Relaxed surfaces of Ca2Nb2O7 (Fd-3m)

Miller indices refer to the conventional cell with roughly a = 10.4 Å. A slab's termination, or an adsorbate's site, needn't be the most stable one. Unless it was free, the lattice is the bulk crystal's, which may come from another functional.

A (211) slab (20 Ca, 20 Nb and 70 O atoms), relaxed in r2SCAN with the first 38 atoms held:
110
Lattice="7.3784 0 0 0 18.0734 0 0 0 25.6699" pbc="T T F"
O 1.845 1.913 11.194
O 1.845 6.431 11.194
O 4.113 7.938 11.525
O 6.955 7.938 11.525
O 4.113 12.456 11.525
O 6.955 12.456 11.525
Nb 0 6.024 11.77
Nb 3.689 6.024 11.77
Ca 0 15.061 11.77
Ca 3.689 15.061 11.77
O 0.424 4.111 12.015
O 3.265 4.111 12.015
O 0.424 17.666 12.015
O 3.265 17.666 12.015
O 5.534 5.617 12.345
O 5.534 10.136 12.345
Nb 1.845 3.012 12.835
Ca 5.534 3.012 12.835
O 1.845 9.79 12.835
Ca 1.845 12.049 12.835
Nb 5.534 12.049 12.835
O 1.845 14.308 12.835
O 5.534 0.407 13.324
O 5.534 13.962 13.324
O 0.424 1.913 13.655
O 3.265 1.913 13.655
O 0.424 6.431 13.655
O 3.265 6.431 13.655
Nb 0 0 13.9
Nb 3.689 0 13.9
Ca 0 9.037 13.9
Ca 3.689 9.037 13.9
O 4.113 11.642 14.145
O 6.955 11.642 14.145
O 4.113 16.16 14.145
O 6.955 16.16 14.145
O 1.845 4.111 14.475
O 1.845 17.666 14.475
O 2.388 0.382 6.367
O 5.445 5.664 7.189
O 0.705 16.091 7.656
Ca 3.749 9.213 7.788
O 3.411 11.428 7.797
O 3.219 15.93 7.772
Nb 2.182 17.557 7.805
O 1.03 13.008 7.985
O 2.293 8.029 8.649
Nb 1.639 14.731 8.569
Ca 5.322 14.974 8.749
O 1.846 3.736 8.789
Ca 1.844 5.882 8.791
Nb 5.494 6.22 8.826
O 5.511 8.084 8.886
O 5.605 12.515 9.028
O 0.722 0.363 9.152
O 3.293 0.318 9.305
O 3.297 13.96 9.401
Nb 3.581 12.017 9.479
Nb -0.001 12.267 9.608
Ca 0.179 2.794 9.717
Ca 3.539 2.858 9.748
O 4.048 5.478 9.817
O 7.025 5.587 9.783
O 0.163 14.26 9.78
O 6.921 10.276 9.877
O 4.107 10.113 9.958
O 1.816 11.594 10.204
O 1.861 16.129 10.183
O 5.551 2.262 10.67
Ca 1.891 9.065 10.679
Nb 5.611 9.196 10.701
O 5.456 15.906 10.664
Nb 1.806 17.977 10.658
Ca 5.353 0.021 10.808
Ca 5.353 6.004 14.862
O 5.551 3.762 14.999
Nb 1.806 6.121 15.012
O 5.456 8.192 15.006
Nb 5.611 14.902 14.969
Ca 1.891 15.033 14.991
O 1.861 7.968 15.487
O 1.816 12.503 15.466
O 4.107 13.985 15.712
O 6.921 13.822 15.793
O 7.025 0.438 15.887
O 4.048 0.546 15.853
Ca 3.539 3.166 15.922
O 0.163 9.838 15.889
Ca 0.179 3.23 15.952
Nb -0.001 11.831 16.062
Nb 3.581 12.081 16.191
O 3.297 10.138 16.269
O 3.293 5.706 16.365
O 0.722 5.661 16.518
O 5.605 11.583 16.642
O 5.511 16.013 16.784
Nb 5.494 17.878 16.844
Ca 1.844 0.143 16.879
O 1.846 2.288 16.881
Ca 5.322 9.123 16.921
O 2.293 16.069 17.021
Nb 1.639 9.367 17.101
O 1.03 11.09 17.685
Nb 2.182 6.541 17.865
O 3.219 8.168 17.898
O 3.411 12.669 17.873
Ca 3.749 14.884 17.881
O 0.705 8.007 18.014
O 5.445 0.361 18.481
O 2.388 5.643 19.303
